Relaxed structures from a DFT study of interstitial O in a stack of amorphous HfO2 between Ti3AlC(001) electrodes

They can include metastable forms and reference structures, such as a clean host or a free molecule. Learned potentials proposed many of the starting structures, and made any amorphous part.

A periodic cell (Al24C16Hf63O127Ti56, net moment 0.6 μB), relaxed in r2SCAN:
286
Lattice="11.7866 0 0 0 11.7866 0 0.6227 -0.4848 26.7096" pbc="T T T"
Al 10.18 2.451 0.038
Al 7.412 11.074 0.009
Al 4.374 2.144 0.064
Al 1.614 10.858 0.058
Al 7.381 5.144 0.231
Al 4.52 7.984 0.174
Ti 11.825 6.663 1.805
Ti 8.919 9.593 1.769
Ti 5.919 0.712 1.933
Ti 8.905 0.807 1.926
Ti 2.961 3.677 1.86
Ti 11.822 3.708 1.928
Ti 8.953 6.71 1.932
Ti 2.965 0.679 2.034
C 1.515 2.195 1.981
C 7.384 2.219 2.047
C 4.46 5.13 2.043
C 10.345 5.188 1.95
Ti 2.949 6.551 2.034
C 7.44 8.106 1.973
Ti 0.07 9.595 1.973
Ti 5.971 9.57 2.007
C 4.454 11.009 1.975
C 10.36 11.066 1.982
Ti 5.893 3.637 2.133
Ti 8.852 3.725 2.126
C 1.522 8.087 2.064
Ti 11.834 0.735 2.204
Ti 5.965 6.607 2.202
Ti 3.043 9.498 2.199
Al 10.361 8.122 4.044
Ti 7.358 2.072 4.116
Al 4.45 2.176 4.102
Al 10.33 2.241 4.08
Ti 1.58 2.337 4.058
Ti 4.321 5.026 4.133
Al 1.495 5.128 4.086
Al 7.44 5.128 4.109
Ti 10.49 5.251 4.051
Ti 1.405 7.939 4.107
Al 4.477 8.068 4.1
Ti 7.52 8.254 4.065
Al 1.51 11.034 4.086
Ti 10.206 10.999 4.067
Ti 4.597 11.101 4.082
Al 7.413 11.062 4.077
Ti 11.761 0.802 6.021
Ti 5.933 6.613 5.987
Ti 3.008 9.54 5.999
Ti 2.981 0.729 6.12
C 1.506 2.209 6.097
Ti 8.94 3.623 6.134
C 10.356 5.173 6.107
Ti 8.889 6.653 6.08
Ti 11.802 9.579 6.083
C 10.342 11.072 6.135
C 7.392 2.194 6.177
Ti 5.916 3.644 6.22
C 4.466 5.14 6.243
Ti 2.936 6.547 6.183
C 1.512 8.104 6.174
C 7.387 8.111 6.151
Ti 5.964 9.618 6.225
C 4.44 11.026 6.167
Ti 5.903 0.723 6.331
Ti 8.835 0.706 6.329
Ti 3.048 3.597 6.346
Ti 11.867 3.728 6.28
Ti 8.841 9.618 6.305
Ti 11.831 6.64 6.361
Al 7.487 5.148 7.872
Al 4.464 8.015 7.911
Al 1.455 11.091 7.921
Ti 1.476 2.082 8.149
Al 1.612 5.13 8.083
Al 10.284 8.118 8.055
Al 4.403 2.054 8.212
Al 10.368 2.239 8.19
Ti 7.416 2.343 8.25
Ti 10.202 5.214 8.174
Ti 7.325 7.817 8.219
Ti 1.697 8.487 8.192
Ti 10.408 10.975 8.236
Al 7.298 11.101 8.241
Ti 4.888 5.151 8.349
Ti 4.172 10.934 8.267
O 6.714 5.865 9.393
O 4.112 1.222 9.927
O 1.558 5.336 9.893
O 10.512 2.61 10.036
Hf 11.859 6.945 9.964
O 6.758 11.206 9.997
O 1.251 2.249 10.096
O 10.621 5.317 10.097
O 4.19 10.225 10.141
Hf 3.333 6.612 10.178
O 7.429 8.356 10.226
O 10.195 10.882 10.22
O 7.314 2.431 10.251
O 4.316 4.824 10.536
O 1.818 8.085 10.549
Hf 9.39 9.068 10.699
Hf 11.314 0.727 10.845
Hf 12.015 3.96 10.832
O 1.405 -0.177 10.909
Hf 5.963 1.046 11
O 4.987 7.508 11.026
Hf 5.869 9.589 11.07
Hf 2.474 9.962 11.125
Hf 6.918 6.563 11.277
Hf 2.695 1.594 11.446
O 8.363 5.109 11.499
O 10.895 7.968 11.477
Hf 8.624 3.04 11.729
O 9.69 1.358 11.933
O 0.369 5.87 11.992
O 4.531 2.431 12.139
O 2.086 3.604 12.123
O 8.184 10.057 12.116
O 5.517 11.234 12.243
O 10.617 3.915 12.408
Hf 4.027 4.365 12.449
O 8.58 7.454 12.408
Hf 10.063 5.957 12.477
O 7.275 1.199 12.588
O 0.826 1.572 12.601
O 3.033 6.397 12.552
O 3.853 9.273 12.619
O 3.015 -0.039 12.735
O 11.063 11.313 12.654
O 6.295 8.418 12.774
O 1.236 9.526 12.835
Hf 9.081 -0.172 13.046
O 5.746 5.675 12.963
Hf 1.049 7.514 12.982
O 7.542 3.517 13.354
Hf 4.566 7.53 13.44
Hf 1.07 11.47 13.56
Hf 7.925 8.717 13.938
Hf 1.048 3.089 14.047
O 11.146 7.061 14.024
Hf 4.552 10.866 13.991
O 9.612 9.893 14.27
O 9.144 5.51 14.39
Hf 6.803 1.896 14.506
O 2.991 4.003 14.473
O 6.835 10.445 14.556
O 8.686 0.944 14.666
O 4.879 0.976 14.743
Hf 7.001 5.016 14.668
O 2.069 7.597 14.739
O 11.231 2.292 14.769
O 5.504 3.503 14.887
O 2.062 1.558 15.017
O 6.942 7.203 14.984
O 4.621 8.968 15.087
O 2.715 10.735 15.188
O 0.722 4.933 15.252
O 4.365 6.499 15.303
O 11.993 11.146 15.353
Hf 10.673 5.877 15.692
Hf 3.844 2.561 15.765
O 8.009 3.179 15.796
Hf 2.592 5.665 15.841
Hf 9.844 1.947 16.044
Hf 10.636 9.791 15.985
Hf 2.81 8.888 16.117
O 8.628 8.974 16.36
Hf 7.584 10.824 16.41
O 6.779 0.885 16.471
O 9.591 -0.297 16.566
O 10.297 3.97 16.645
O 6.647 5.223 16.713
Hf 5.8 7.541 16.686
O 11.131 7.813 16.659
Hf 1.67 0.105 16.815
O 3.493 4.332 16.987
O 9.202 6.242 17.073
O 6.161 9.663 17.217
O 2.028 7.098 17.321
O 1.333 9.813 17.254
O 11.526 1.062 17.372
O 2.247 2.081 17.438
Hf 8.444 4.389 17.441
O 4.929 2.38 17.605
O 3.652 -0.182 17.662
O 3.968 8.702 17.821
O 4.754 6.383 17.947
O 8.969 1.904 18.025
Hf 9.118 7.985 18.137
O 10.456 9.749 18.162
O 7.13 7.416 18.279
Hf 6.902 1.48 18.361
Hf 5.062 4.414 18.391
Hf 0.483 8.331 18.414
O 7.875 11.402 18.492
Hf 9.915 0.015 18.612
Hf 0.559 2.455 18.717
O 7.014 3.505 18.725
Hf 4.943 10.342 18.71
O 1.644 0.303 19.131
Hf 3.521 1.48 19.051
O 11.814 4.317 19.119
O 8.949 4.961 19.332
Hf 3.34 7.11 19.256
O 10.729 7.25 19.406
O 5.44 0.498 19.488
O 10.874 1.568 19.829
O 3.541 5.186 19.77
O 1.492 7.415 19.886
O 2.041 2.748 20.006
O 8.507 8.556 20.004
O 4.798 2.986 20.101
O 6.092 5.35 20.115
O 0.49 9.684 20.064
O 6.206 9.586 20.174
Hf 10.669 5.337 20.267
Hf 6.742 7.384 20.3
O 3.58 9.986 20.256
O 9.38 -0.371 20.651
Hf 7.649 4.083 20.696
O 4.693 7.624 20.676
O 7.652 1.912 20.774
Hf 1.859 10.989 20.933
O 3.45 0.882 21.113
Hf 9.628 1.534 21.346
O 9.666 3.68 21.448
O 8.07 6.121 21.436
Hf 8.027 10.014 21.358
Hf 4.515 4.791 21.541
Hf 11.612 8.356 21.505
Hf 5.362 1.525 21.583
O 0.831 0.746 21.808
O 11.296 6.244 21.934
Hf 4.828 9.469 21.918
Hf 1.899 2.454 21.984
O 6.167 11.311 22.067
O 6.255 3.501 22.215
O 6.863 8.404 22.26
O 9.814 8.893 22.268
O 3.718 3.146 22.498
O 0.562 3.846 22.595
O 3.04 5.649 22.618
O 1.363 7.717 22.56
O 0.647 10.11 22.6
O 3.199 10.566 22.746
O 5.654 6.046 22.82
O 10.513 1.661 23.102
Hf 7.503 6.606 23.307
O 4.023 8.268 23.345
O 8.35 10.706 23.275
Hf 1.109 5.83 23.41
Hf 10.396 3.809 23.571
O 5.125 1.351 23.653
O 8.395 4.63 23.66
Hf 12.078 0.214 23.769
O 2.157 1.532 23.893
Hf 2.086 9.025 23.908
Hf 6.875 -0.086 24.18
Hf 6.824 3.512 24.287
Hf 4.152 6.445 24.285
Hf 9.656 9.27 24.294
Hf 3.649 -0.015 24.597
O 7.709 1.756 24.59
O 4.971 4.451 24.641
O 11.282 5.301 24.589
O 5.288 10.534 24.573
Hf 3.54 2.996 24.712
O 8.413 7.691 24.688
O 11.343 8.238 24.738
O 10.689 10.923 24.674
O 2.191 7.094 24.796
O 2.216 4.533 24.853
O 1.733 10.892 24.898
O 10.305 3.08 25.373
O 11.939 1.03 25.673
Ti 10.903 4.687 26.542
Al 11.198 7.772 26.514
Ti 7.868 7.487 26.593
Ti 5.127 10.262 26.595
Ti 11.099 10.998 26.646
Ti 1.81 1.53 26.652
Ti 7.949 1.816 26.679
Al 2.081 4.615 26.697
Ti 5.366 4.718 26.675
Ti 2.418 7.643 26.706

A periodic cell (Al24C16Hf63O127Ti56, net moment 0.7 μB), relaxed in r2SCAN:
286
Lattice="11.7866 0 0 0 11.7866 0 0.6227 -0.4848 26.7096" pbc="T T T"
Al 10.187 2.457 0.032
Ti 1.806 8.126 0.003
Al 7.426 11.082 0.017
Al 4.376 2.133 0.079
Al 1.631 10.861 0.068
Al 7.397 5.14 0.237
Al 4.538 7.991 0.17
Ti 0.045 6.676 1.814
Ti 8.946 9.591 1.773
Ti 8.916 0.803 1.929
Ti 0.057 3.714 1.929
Ti 2.979 3.669 1.878
Ti 8.96 6.702 1.947
Ti 5.928 0.721 1.955
C 1.528 2.196 2.003
C 4.478 5.13 2.041
C 10.365 5.192 1.958
Ti 2.958 6.546 2.024
C 7.459 8.114 1.967
Ti 0.095 9.607 1.988
Ti 5.992 9.583 2
C 4.469 11.012 1.994
C 10.376 11.068 1.998
Ti 2.972 0.675 2.07
C 7.401 2.219 2.066
Ti 8.883 3.715 2.122
C 1.539 8.089 2.075
Ti 0.052 0.744 2.205
Ti 5.918 3.646 2.168
Ti 5.973 6.623 2.198
Ti 3.067 9.493 2.199
Ti 7.413 2.065 4.137
Al 4.461 2.169 4.112
Al 10.355 2.242 4.105
Ti 1.564 2.337 4.085
Al 1.509 5.131 4.093
Ti 4.324 5.06 4.122
Al 7.476 5.149 4.082
Ti 10.508 5.235 4.063
Ti 1.439 7.947 4.121
Al 4.498 8.071 4.097
Al 10.387 8.132 4.057
Ti 7.524 8.265 4.051
Al 1.517 11.028 4.102
Ti 10.229 11.026 4.091
Ti 4.612 11.077 4.104
Al 7.431 11.065 4.095
Ti 5.949 6.618 5.965
Ti 8.893 6.644 6.05
Ti 3.054 9.512 6.032
Ti 2.966 0.661 6.105
Ti 11.771 0.834 6.108
C 1.551 2.211 6.133
Ti 6.008 3.684 6.059
C 10.374 5.18 6.133
C 7.412 8.108 6.118
Ti 11.844 9.61 6.121
C 7.415 2.2 6.218
Ti 8.962 3.632 6.152
C 4.504 5.123 6.226
Ti 2.954 6.532 6.19
C 1.534 8.106 6.193
C 4.474 11.013 6.2
C 10.363 11.088 6.166
Ti 5.885 0.769 6.334
Ti 3.126 3.571 6.341
Ti 11.906 3.75 6.306
Ti 11.818 6.674 6.338
Ti 5.989 9.607 6.252
Ti 8.87 9.611 6.281
Ti 8.84 0.71 6.37
Al 7.41 5.209 7.96
Al 4.542 7.912 7.965
Al 1.479 11.107 7.988
Al 1.577 5.23 8.052
Al 10.299 8.118 8.052
Ti 1.622 2.173 8.177
Al 10.385 2.265 8.218
Ti 10.149 5.25 8.201
Ti 7.438 7.927 8.2
Ti 1.774 8.475 8.211
Al 7.317 11.105 8.237
Al 4.48 1.885 8.283
Ti 7.4 2.441 8.297
Ti 4.736 4.891 8.299
Ti 4.198 10.846 8.314
Ti 10.387 10.942 8.274
O 3.348 3.325 8.443
O 1.631 5.292 9.879
O 4.09 1.067 9.955
Hf 11.917 6.93 9.951
O 6.729 11.185 9.964
O 1.226 2.216 10.118
O 10.517 2.642 10.06
O 10.65 5.328 10.103
Hf 3.373 6.557 10.203
O 7.417 8.082 10.242
O 4.199 10.047 10.151
O 10.201 10.804 10.242
O 7.331 2.398 10.294
O 4.726 4.956 10.611
O 1.87 8.051 10.605
Hf 0.268 3.96 10.848
Hf 6.553 6.123 10.767
Hf 9.338 8.972 10.775
Hf 11.266 0.706 10.861
O 1.354 11.575 10.934
Hf 5.96 1.003 11.021
O 5 7.522 11.133
Hf 5.955 9.511 11.052
Hf 2.491 9.954 11.19
O 8.28 5.236 11.427
O 10.93 7.939 11.427
Hf 2.679 1.572 11.453
Hf 8.723 3.154 11.644
O 9.558 1.341 11.853
O 0.407 5.872 11.97
O 8.094 10.087 12.027
O 4.536 2.414 12.091
O 2.148 3.591 12.122
O 5.401 11.153 12.173
O 10.595 3.962 12.387
Hf 10.063 6.06 12.439
O 8.741 7.643 12.514
O 0.804 1.591 12.6
O 3.082 6.315 12.576
O 2.975 -0.068 12.738
O 7.145 1.042 12.672
Hf 4.119 4.297 12.669
O 10.998 11.385 12.68
O 3.674 9.182 12.756
O 1.127 9.525 12.84
O 6.188 8.664 12.909
Hf 8.977 -0.154 13.03
O 5.754 5.642 12.975
Hf 1.133 7.5 12.975
O 7.594 3.467 13.267
Hf 4.62 7.505 13.456
Hf 1.023 11.457 13.549
Hf 7.884 8.723 13.934
O 11.199 7.038 13.992
Hf 4.586 10.81 13.985
Hf 1.047 3.083 14.052
O 9.142 5.537 14.341
O 9.547 9.949 14.256
Hf 6.785 1.874 14.489
O 2.975 3.992 14.485
O 8.706 1.016 14.633
Hf 7.05 5.011 14.58
O 6.813 10.581 14.573
O 5.438 3.513 14.688
O 4.847 0.962 14.753
O 11.242 2.303 14.789
O 2.05 7.58 14.773
O 6.9 7.192 14.932
O 2.061 1.558 15.017
O 4.65 8.943 15.154
O 2.727 10.722 15.206
O 0.719 4.925 15.268
O 4.336 6.481 15.316
O 11.994 11.122 15.363
Hf 10.67 5.892 15.657
Hf 3.825 2.527 15.768
O 7.96 3.223 15.757
Hf 2.566 5.674 15.88
Hf 10.59 9.802 15.948
Hf 9.82 1.974 16.034
Hf 2.821 8.886 16.12
O 8.595 8.972 16.339
Hf 7.555 10.828 16.426
O 6.793 0.914 16.471
O 9.562 -0.283 16.552
O 10.25 4 16.603
O 6.623 5.252 16.634
O 11.125 7.835 16.63
Hf 5.792 7.499 16.67
Hf 1.671 0.08 16.817
O 3.484 4.313 16.987
O 9.188 6.271 17.033
O 6.161 9.649 17.242
O 2.011 7.086 17.346
O 1.365 9.816 17.288
O 11.521 1.054 17.369
O 2.253 2.061 17.434
Hf 8.405 4.433 17.402
O 4.928 2.375 17.591
O 3.657 -0.188 17.674
O 3.954 8.693 17.849
O 8.964 1.922 18.01
O 4.737 6.371 17.957
Hf 9.106 7.994 18.124
O 10.442 9.758 18.138
O 7.126 7.393 18.279
Hf 6.9 1.495 18.366
Hf 5.028 4.405 18.402
Hf 0.471 8.344 18.4
O 7.867 11.42 18.502
Hf 9.907 0.023 18.597
Hf 0.563 2.436 18.714
O 6.996 3.532 18.697
Hf 4.937 10.329 18.718
O 1.643 0.301 19.138
Hf 3.522 1.465 19.053
O 11.807 4.301 19.091
O 8.944 4.968 19.304
Hf 3.327 7.115 19.271
O 10.716 7.247 19.381
O 5.438 0.498 19.492
O 10.871 1.563 19.824
O 3.528 5.184 19.786
O 1.474 7.431 19.892
O 2.045 2.745 20.003
O 8.5 8.565 19.994
O 4.798 2.984 20.096
O 6.083 5.352 20.119
O 0.471 9.692 20.06
Hf 10.669 5.333 20.238
O 6.201 9.583 20.187
Hf 6.739 7.386 20.296
O 3.574 9.981 20.274
O 9.375 -0.366 20.649
O 7.653 1.924 20.741
Hf 7.65 4.091 20.672
O 4.689 7.62 20.689
Hf 1.851 10.984 20.936
O 3.451 0.882 21.119
Hf 9.626 1.539 21.338
O 9.668 3.687 21.432
O 8.071 6.124 21.425
Hf 8.027 10.017 21.357
Hf 4.524 4.793 21.547
Hf 11.62 8.346 21.493
Hf 5.365 1.525 21.581
O 0.834 0.747 21.812
O 11.306 6.229 21.911
Hf 4.824 9.464 21.93
Hf 1.912 2.45 21.981
O 6.176 11.318 22.069
O 6.269 3.498 22.21
O 6.867 8.404 22.265
O 9.82 8.882 22.264
O 3.73 3.145 22.499
O 0.576 3.842 22.6
O 3.051 5.65 22.624
O 1.364 7.712 22.561
O 0.644 10.107 22.601
O 5.666 6.043 22.835
O 3.196 10.562 22.759
O 10.512 1.668 23.094
Hf 7.517 6.615 23.298
O 8.355 10.7 23.279
Hf 1.117 5.825 23.405
O 4.02 8.264 23.357
Hf 10.408 3.818 23.562
O 5.128 1.348 23.655
O 8.409 4.638 23.66
Hf 12.081 0.221 23.773
O 2.169 1.529 23.89
Hf 2.068 9.019 23.92
Hf 6.882 -0.084 24.181
Hf 6.841 3.518 24.281
Hf 4.154 6.441 24.292
Hf 9.678 9.271 24.285
Hf 3.652 -0.024 24.59
O 7.714 1.759 24.596
O 4.986 4.446 24.648
O 11.29 5.315 24.584
O 5.297 10.534 24.575
Hf 3.554 2.989 24.715
O 8.44 7.689 24.684
O 11.382 8.266 24.742
O 10.687 10.937 24.681
O 2.193 7.088 24.803
O 2.232 4.529 24.856
O 1.732 10.893 24.905
O 10.334 3.091 25.365
O 11.954 1.036 25.677
Ti 10.918 4.695 26.542
Al 11.223 7.787 26.519
Ti 7.894 7.491 26.589
Ti 5.141 10.284 26.607
Ti 1.824 1.527 26.667
Ti 7.938 1.814 26.693
Al 2.096 4.613 26.7
Ti 5.382 4.709 26.68
Ti 11.119 10.998 26.653

A periodic cell (Al24C16Hf63O127Ti56, net moment 0.7 μB), relaxed in r2SCAN:
286
Lattice="11.7866 0 0 0 11.7866 0 0.6227 -0.4848 26.7096" pbc="T T T"
Al 10.188 2.446 0.031
Ti 1.811 8.114 0.007
Al 7.429 11.069 0.019
Al 4.377 2.116 0.076
Al 1.636 10.845 0.067
Al 7.403 5.123 0.235
Al 4.54 7.976 0.176
Ti 0.051 6.657 1.819
Ti 8.948 9.573 1.772
Ti 8.924 0.789 1.933
Ti 0.056 3.692 1.936
Ti 2.98 3.654 1.875
Ti 8.966 6.684 1.946
Ti 5.932 0.703 1.96
C 1.533 2.179 2.001
C 4.48 5.112 2.037
C 10.367 5.173 1.962
Ti 2.963 6.531 2.03
C 7.462 8.094 1.961
Ti 0.1 9.588 1.988
Ti 5.995 9.564 2.002
C 4.472 10.994 1.99
C 10.381 11.05 1.994
Ti 2.975 0.657 2.065
C 7.406 2.202 2.065
Ti 8.882 3.699 2.123
C 1.545 8.072 2.08
Ti 0.065 0.72 2.203
Ti 5.917 3.623 2.153
Ti 5.979 6.598 2.199
Ti 3.066 9.482 2.205
Ti 7.534 8.234 4.045
Ti 7.401 2.058 4.137
Al 4.465 2.154 4.116
Al 10.361 2.216 4.105
Ti 1.581 2.308 4.083
Ti 4.337 5.027 4.119
Al 1.516 5.112 4.095
Al 7.468 5.117 4.098
Ti 10.517 5.221 4.068
Ti 1.44 7.926 4.126
Al 4.505 8.049 4.092
Al 10.393 8.108 4.054
Al 1.521 11.015 4.117
Al 7.433 11.045 4.084
Ti 10.242 10.99 4.086
Ti 4.612 11.069 4.1
Ti 5.954 6.598 5.967
Ti 8.913 6.632 6.045
Ti 3.079 9.486 6.024
Ti 2.976 0.685 6.147
Ti 11.748 0.782 6.124
C 1.514 2.186 6.116
Ti 5.965 3.656 6.144
C 10.38 5.165 6.139
C 7.41 8.078 6.114
Ti 11.841 9.569 6.135
C 7.408 2.196 6.218
Ti 8.977 3.603 6.164
C 4.486 5.108 6.214
Ti 2.977 6.532 6.191
C 1.551 8.084 6.195
Ti 6.003 9.601 6.236
C 4.472 11.008 6.196
C 10.343 11.05 6.155
Ti 5.902 0.734 6.323
Ti 8.802 0.667 6.329
Ti 3.087 3.558 6.342
Ti 11.906 3.738 6.307
Ti 8.864 9.569 6.254
Ti 11.864 6.626 6.382
Al 7.448 5.198 7.95
Al 1.555 11.022 7.936
Al 4.569 7.916 7.978
Al 10.295 8.096 8.049
Al 1.696 5.114 8.105
Al 4.409 2.009 8.231
Ti 1.459 2.07 8.164
Al 10.367 2.297 8.245
Ti 10.171 5.243 8.208
Ti 7.426 7.906 8.197
Ti 1.796 8.449 8.217
Ti 10.399 10.947 8.234
Al 7.327 11.087 8.23
Ti 7.395 2.411 8.291
Ti 4.841 5.046 8.31
Ti 4.248 10.888 8.316
O 11.623 0.77 8.604
O 4.101 1.129 9.935
O 1.643 5.321 9.928
Hf 11.933 6.929 9.947
O 6.714 11.206 9.949
O 1.393 2.405 10.087
O 10.563 2.648 10.089
O 10.671 5.327 10.111
Hf 3.391 6.58 10.231
O 7.414 8.101 10.238
O 4.195 10.073 10.158
O 10.206 10.805 10.228
O 7.333 2.418 10.291
O 4.736 4.972 10.623
O 1.872 8.075 10.609
Hf 6.555 6.155 10.782
Hf 9.334 8.982 10.765
O 1.367 -0.148 10.852
Hf 11.259 0.71 10.863
Hf 0.296 3.986 10.894
Hf 5.955 1.034 11.008
Hf 5.955 9.539 11.053
O 5.004 7.55 11.167
Hf 2.478 9.997 11.179
Hf 2.698 1.623 11.443
O 8.29 5.253 11.418
O 10.925 7.945 11.411
Hf 8.728 3.178 11.648
O 9.532 1.341 11.827
O 0.407 5.896 11.998
O 8.089 10.109 12.009
O 4.542 2.441 12.097
O 2.158 3.626 12.186
O 5.386 11.184 12.164
O 10.588 3.985 12.415
Hf 10.064 6.084 12.44
O 0.776 1.635 12.54
O 8.731 7.663 12.506
O 3.09 6.334 12.599
O 2.949 -0.052 12.721
O 7.132 1.06 12.673
Hf 4.134 4.32 12.706
O 10.994 11.414 12.682
O 3.654 9.202 12.761
O 1.113 9.573 12.826
O 6.18 8.714 12.92
Hf 8.958 -0.136 13.027
O 5.761 5.672 12.988
Hf 1.133 7.541 12.976
O 7.594 3.487 13.262
Hf 4.621 7.537 13.463
Hf 1.012 11.502 13.56
Hf 7.88 8.741 13.934
O 11.19 7.078 13.994
Hf 4.574 10.829 13.975
Hf 1.04 3.111 14.056
O 9.545 9.965 14.244
O 9.135 5.569 14.341
Hf 6.775 1.893 14.486
O 2.97 4.01 14.517
O 8.699 1.041 14.627
Hf 7.056 5.033 14.58
O 6.822 10.61 14.565
O 5.426 3.538 14.671
O 4.836 0.982 14.752
O 11.247 2.279 14.776
O 2.029 7.607 14.781
O 6.886 7.217 14.93
O 2.051 1.567 14.989
O 4.651 8.976 15.152
O 2.725 10.741 15.208
O 0.708 4.939 15.265
O 4.317 6.521 15.336
O 11.996 11.123 15.369
Hf 10.667 5.916 15.653
Hf 3.812 2.537 15.772
O 7.95 3.241 15.752
Hf 2.56 5.689 15.89
Hf 10.583 9.808 15.938
Hf 9.819 1.989 16.026
Hf 2.828 8.898 16.12
O 8.595 8.982 16.331
Hf 7.554 10.843 16.422
O 9.561 -0.272 16.543
O 6.789 0.928 16.467
O 10.245 4.012 16.583
O 6.628 5.274 16.626
O 11.125 7.848 16.632
Hf 5.791 7.513 16.681
Hf 1.671 0.078 16.822
O 3.474 4.329 17.003
O 9.192 6.283 17.037
O 6.168 9.659 17.243
O 1.379 9.823 17.299
O 11.521 1.061 17.366
O 2.257 2.061 17.42
Hf 8.404 4.445 17.397
O 2.01 7.098 17.355
O 4.925 2.386 17.59
O 3.662 -0.186 17.677
O 3.968 8.693 17.847
O 8.964 1.935 18.001
O 4.746 6.378 17.973
Hf 9.109 8.007 18.124
O 10.442 9.771 18.133
O 7.131 7.402 18.282
Hf 6.901 1.507 18.363
Hf 5.02 4.411 18.412
Hf 0.474 8.352 18.402
O 7.869 11.434 18.497
Hf 9.906 0.032 18.59
Hf 0.565 2.438 18.712
O 6.993 3.545 18.692
Hf 4.944 10.334 18.721
O 1.645 0.307 19.134
Hf 3.526 1.467 19.05
O 11.806 4.302 19.085
O 8.947 4.969 19.301
Hf 3.331 7.124 19.279
O 10.719 7.252 19.378
O 5.441 0.505 19.492
O 10.872 1.567 19.82
O 3.528 5.192 19.797
O 1.475 7.439 19.898
O 2.049 2.747 19.999
O 8.506 8.569 19.996
O 4.799 2.987 20.097
O 6.085 5.355 20.127
O 0.471 9.698 20.061
Hf 10.671 5.337 20.235
O 6.207 9.586 20.19
Hf 6.743 7.389 20.298
O 3.578 9.979 20.273
O 9.374 -0.362 20.646
O 7.656 1.93 20.732
Hf 7.653 4.094 20.67
O 4.694 7.624 20.696
Hf 1.855 10.983 20.936
O 3.453 0.881 21.115
Hf 9.628 1.542 21.334
O 9.672 3.689 21.43
O 8.078 6.124 21.424
Hf 8.034 10.018 21.361
Hf 11.629 8.345 21.494
Hf 5.367 1.525 21.581
Hf 4.527 4.792 21.554
O 0.834 0.745 21.808
O 11.312 6.228 21.909
Hf 4.829 9.463 21.934
Hf 1.914 2.448 21.978
O 6.185 11.321 22.068
O 6.273 3.494 22.211
O 6.873 8.402 22.266
O 9.828 8.881 22.266
O 3.733 3.14 22.499
O 0.58 3.839 22.599
O 3.055 5.645 22.632
O 1.37 7.708 22.565
O 0.652 10.104 22.601
O 5.67 6.041 22.837
O 3.2 10.56 22.757
O 10.513 1.665 23.091
Hf 7.522 6.61 23.299
O 8.358 10.692 23.285
Hf 1.121 5.821 23.408
O 4.024 8.261 23.36
Hf 10.412 3.815 23.561
O 5.13 1.343 23.654
O 8.412 4.632 23.659
Hf 12.084 0.217 23.771
O 2.172 1.522 23.885
Hf 2.073 9.014 23.925
Hf 6.882 -0.089 24.181
Hf 6.844 3.512 24.283
Hf 4.162 6.44 24.297
Hf 9.683 9.265 24.287
Hf 3.655 -0.03 24.592
O 7.717 1.752 24.597
O 4.987 4.438 24.646
O 11.291 5.311 24.584
O 5.3 10.524 24.568
Hf 3.553 2.981 24.715
O 8.445 7.681 24.684
O 11.388 8.259 24.743
O 10.693 10.93 24.679
O 2.198 7.081 24.807
O 2.228 4.516 24.86
O 1.734 10.889 24.905
O 10.343 3.085 25.364
O 11.956 1.029 25.676
Ti 10.923 4.683 26.544
Al 11.228 7.772 26.519
Ti 7.894 7.472 26.587
Ti 5.145 10.267 26.603
Ti 1.826 1.512 26.668
Ti 7.941 1.794 26.693
Al 2.097 4.599 26.704
Ti 5.385 4.698 26.677
Ti 11.127 10.987 26.652
